Relaxed structures from a DFT study of perovskite SrTiO3 with 1 Zn for Ti and 2 Ta for Ti in 4 formula units; lowest arrangement found, stress-free

They can include metastable forms, forms that only their symmetry keeps from distorting, and reference structures, such as a clean host or a free molecule. Many lattices were held, and may come from another functional. Learned potentials proposed many of the starting structures, and made any amorphous part.

A crystal, started in the perovskite structure (12 O, 4 Sr, 2 Ta, 1 Ti and 1 Zn atoms), relaxed in PBEsol with the lattice free:
20
Lattice="3.961 3.9653 0.0097 3.9688 -3.9732 -0.0058 -0.0038 -0.0155 -7.9226" pbc="T T T"
Sr 3.906 -0.085 -7.844
Sr 7.818 -0.087 -7.831
O 3.906 -2.199 -6.181
O 5.73 0.043 -6.142
Ta 1.978 -1.995 -5.939
Zn 5.941 -1.999 -5.946
O 2.186 -0.062 -5.756
O 4.015 2.176 -5.704
Sr 0.068 0.046 -4.047
Sr 3.992 0.049 -4.041
O 2.191 -2.194 -3.926
O 5.7 -1.795 -3.889
O 2.09 -0.016 -2.192
O 3.994 2.088 -2.223
Ta 5.918 -2.009 -1.982
Ti 5.903 1.961 -1.969
O 5.848 0.023 -1.774
O 3.951 -2.09 -1.736
O 1.779 -1.77 -0.051
O 2.268 1.822 -0.076

A crystal, started in the perovskite structure (12 O, 4 Sr, 2 Ta, 1 Ti and 1 Zn atoms), relaxed in r2SCAN+rVV10 with the lattice free:
20
Lattice="3.9545 3.9717 0.0081 3.9689 -3.9862 -0.0057 -0.0024 -0.0138 -7.9264" pbc="T T T"
Sr 3.931 -0.058 -7.844
Sr 7.856 -0.064 -7.837
O 3.905 -2.151 -6.185
O 5.78 0.038 -6.102
Ta 1.978 -1.999 -5.949
Zn 5.94 -2.006 -5.949
O 2.131 -0.064 -5.793
O 4.007 2.124 -5.706
Sr 0.049 0.032 -4.053
Sr 3.976 0.028 -4.048
O 2.201 -2.159 -3.926
O 5.685 -1.846 -3.89
O 2.042 -0.022 -2.154
O 3.979 2.048 -2.229
Ta 5.935 -2.005 -1.985
Ti 5.925 1.974 -1.978
O 5.876 0.013 -1.813
O 3.941 -2.06 -1.735
O 2.24 1.842 -0.076
O 5.715 2.148 -0.04

A crystal, started in the perovskite structure (Sr4Ta2TiZnO12), relaxed in LDA with the lattice free:
{"group": "P-1", "cell": {"a": 5.549, "b": 5.565, "c": 7.847, "alpha": 89.87, "beta": 89.79, "gamma": 89.86}, "sites": [["O", "2i", 0.0125, 0.9411, 0.7413], ["O", "2i", 0.23, 0.282, 0.9747], ["O", "2i", 0.2373, 0.2685, 0.527], ["O", "2i", 0.269, 0.7624, 0.467], ["O", "2i", 0.281, 0.7688, 0.0314], ["O", "2i", 0.4996, 0.5544, 0.7443], ["Sr", "2i", 0.0144, 0.5034, 0.2401], ["Sr", "2i", 0.4798, 0.0041, 0.7611], ["Ta", "1b", 0, 0, 0.5], ["Ta", "1e", 0.5, 0.5, 0], ["Ti", "1h", 0.5, 0.5, 0.5], ["Zn", "1a", 0, 0, 0]]}
